Relaxed structures: R-3m Bi(0001) on F-43m ZnS(110)

7 cells of Bi(0001) on 6 of ZnS(110), with [10-10] along [1-10]; the film is strained by +1.8% and −3.1% in the plane and +1.4% along its normal. The learned potential PET-MAD placed the film on the substrate, for up to three pairs of terminations. DFT then relaxed up to 6 Å on each side of the interface, with the rest of the substrate held and the rest of the film rigid, and the same atoms of each slab alone.

The interface (Bi42S60Zn60), relaxed in r2SCAN+rVV10:
162
Lattice="-7.595 0 0 -3.7975 -16.1114 0 0 0 43.2" pbc="T T F"
S -7.597 -11.991 6.648
S -3.799 -11.991 6.648
S -7.597 -6.62 6.648
S -3.799 -6.62 6.648
S -7.597 -1.25 6.648
S -3.799 -1.25 6.648
Zn -9.497 -13.044 7.213
Zn -5.699 -13.044 7.213
Zn -5.699 -7.673 7.213
Zn -1.902 -7.673 7.213
Zn -5.699 -2.303 7.213
Zn -1.902 -2.303 7.213
Zn -7.593 -10.745 8.588
Zn -3.796 -10.745 8.588
Zn -7.593 -5.375 8.588
Zn -3.796 -5.375 8.588
Zn -7.593 -0.004 8.588
Zn -3.796 -0.004 8.588
S -9.493 -14.768 8.69
S -5.695 -14.768 8.69
S -9.493 -9.398 8.69
S -5.695 -9.398 8.69
S -5.695 -4.027 8.69
S -1.898 -4.027 8.69
S -7.594 -12.064 10.547
S -3.796 -12.064 10.547
S -7.594 -6.694 10.547
S -3.796 -6.694 10.547
S -7.594 -1.323 10.547
S -3.796 -1.323 10.547
Zn -9.493 -13.416 10.596
Zn -5.695 -13.416 10.596
Zn -5.695 -8.045 10.596
Zn -1.898 -8.045 10.596
Zn -5.695 -2.675 10.596
Zn -1.898 -2.675 10.596
S -9.494 -14.769 12.467
S -5.696 -14.769 12.467
Zn -7.595 -10.741 12.467
Zn -3.798 -10.741 12.467
S -9.494 -9.398 12.467
S -5.696 -9.398 12.467
Zn -7.595 -5.37 12.467
Zn -3.798 -5.37 12.467
S -5.696 -4.028 12.467
S -1.899 -4.028 12.467
Zn -3.798 0 12.467
Zn 0 0 12.467
Zn -9.494 -13.426 14.366
Zn -5.696 -13.426 14.366
S -7.595 -12.084 14.366
S -3.797 -12.084 14.366
Zn -5.696 -8.056 14.366
Zn -1.899 -8.056 14.366
S -7.595 -6.713 14.366
S -3.797 -6.713 14.366
Zn -5.696 -2.685 14.366
Zn -1.899 -2.685 14.366
S -7.595 -1.343 14.366
S -3.798 -1.343 14.366
S -9.494 -14.769 16.264
S -5.696 -14.769 16.264
Zn -7.595 -10.741 16.264
Zn -3.798 -10.741 16.264
S -9.494 -9.398 16.264
S -5.696 -9.398 16.264
Zn -7.595 -5.37 16.264
Zn -3.798 -5.37 16.264
S -5.696 -4.028 16.264
S -1.899 -4.028 16.264
Zn -3.798 0 16.264
Zn 0 0 16.264
Zn -9.494 -13.426 18.163
Zn -5.696 -13.426 18.163
S -7.595 -12.084 18.163
S -3.797 -12.084 18.163
Zn -5.696 -8.056 18.163
Zn -1.899 -8.056 18.163
S -7.595 -6.713 18.163
S -3.797 -6.713 18.163
Zn -5.696 -2.685 18.163
Zn -1.899 -2.685 18.163
S -7.595 -1.343 18.163
S -3.798 -1.343 18.163
Zn -3.796 -16.092 20.03
Zn -3.795 -10.734 20.044
Zn -7.597 -5.35 20.033
Zn -7.594 -16.11 20.065
S -9.49 -14.757 20.069
S -5.698 -14.758 20.062
Zn -7.596 -10.728 20.056
S -9.496 -9.383 20.075
S -5.693 -9.389 20.064
Zn -3.796 -5.38 20.07
S -5.69 -4.021 20.067
S -1.905 -4.017 20.07
S -3.795 -12.092 21.945
S -7.595 -6.72 21.924
S -7.592 -1.348 21.921
Zn -9.472 -13.431 22.006
Zn -5.715 -13.43 21.994
S -7.594 -12.076 21.957
Zn -9.486 -8.069 22.024
Zn -5.705 -8.069 22
S -3.799 -6.717 21.991
Zn -5.682 -2.684 21.994
Zn -1.908 -2.685 22.004
S -3.796 -1.333 21.978
Zn -3.788 -15.759 23.415
Zn -3.801 -10.401 23.466
Zn -7.588 -5.074 23.479
Zn -3.803 -5.117 23.645
Zn -7.598 -15.931 23.722
Zn -7.6 -10.589 23.711
S -9.489 -14.667 23.949
S -5.697 -14.682 23.92
S -5.723 -9.314 23.931
S -5.714 -3.915 23.936
S -1.88 -3.937 23.937
S -9.477 -9.319 23.963
Bi -7.671 -11.926 26.524
Bi -7.683 -7.31 26.521
Bi -7.661 -2.701 26.588
Bi -3.865 -0.54 26.607
Bi -3.854 -14.212 26.702
Bi -3.87 -5.209 26.693
Bi -3.871 -9.704 26.761
Bi -6.49 -14.263 28.178
Bi -6.518 -9.633 28.214
Bi -6.488 -5.058 28.223
Bi -2.624 -2.826 28.215
Bi -10.159 -11.967 28.325
Bi -2.561 -7.413 28.313
Bi -6.429 -0.453 28.269
Bi -5.269 -11.964 30.727
Bi -5.268 -7.356 30.733
Bi -1.468 -5.065 30.745
Bi -5.268 -2.753 30.739
Bi -1.474 -0.455 30.727
Bi -9.06 -14.27 30.751
Bi -9.058 -9.674 30.759
Bi -4.046 -14.271 32.357
Bi -7.843 -11.97 32.357
Bi -4.046 -9.668 32.357
Bi -7.843 -7.367 32.357
Bi -4.046 -5.065 32.357
Bi -7.843 -2.763 32.357
Bi -4.046 -0.462 32.357
Bi -6.659 -14.256 34.921
Bi -2.862 -11.955 34.921
Bi -6.659 -9.653 34.921
Bi -2.862 -7.351 34.921
Bi -6.659 -5.05 34.921
Bi -2.862 -2.748 34.921
Bi -6.659 -0.447 34.921
Bi -9.235 -14.259 36.537
Bi -5.437 -11.958 36.537
Bi -9.235 -9.656 36.537
Bi -5.437 -7.354 36.537
Bi -1.64 -5.053 36.537
Bi -5.437 -2.751 36.537
Bi -1.64 -0.45 36.537

The strained slab of R-3m Bi(0001) alone (Bi42), relaxed in r2SCAN+rVV10:
42
Lattice="-7.595 0 0 -3.7975 -16.1114 0 0 0 23.04" pbc="T T F"
Bi -3.874 -14.27 6.565
Bi -7.671 -11.969 6.565
Bi -3.874 -9.667 6.564
Bi -7.672 -7.366 6.564
Bi -3.874 -5.064 6.564
Bi -7.671 -2.763 6.565
Bi -3.875 -0.461 6.565
Bi -6.447 -14.272 8.192
Bi -10.244 -11.97 8.193
Bi -6.447 -9.669 8.192
Bi -2.649 -7.367 8.193
Bi -6.446 -5.066 8.193
Bi -2.649 -2.764 8.192
Bi -6.447 -0.462 8.192
Bi -9.062 -14.268 10.701
Bi -5.264 -11.967 10.701
Bi -9.062 -9.665 10.701
Bi -5.264 -7.364 10.701
Bi -1.467 -5.062 10.701
Bi -5.264 -2.76 10.701
Bi -1.467 -0.459 10.701
Bi -4.042 -14.272 12.316
Bi -7.84 -11.97 12.316
Bi -4.042 -9.669 12.316
Bi -7.84 -7.367 12.316
Bi -4.042 -5.065 12.316
Bi -7.84 -2.764 12.316
Bi -4.042 -0.462 12.316
Bi -6.656 -14.257 14.88
Bi -2.858 -11.955 14.88
Bi -6.656 -9.654 14.88
Bi -2.858 -7.352 14.88
Bi -6.656 -5.05 14.88
Bi -2.858 -2.749 14.88
Bi -6.656 -0.447 14.88
Bi -9.231 -14.26 16.497
Bi -5.434 -11.958 16.497
Bi -9.231 -9.657 16.497
Bi -5.434 -7.355 16.497
Bi -1.636 -5.053 16.497
Bi -5.434 -2.752 16.497
Bi -1.636 -0.45 16.497
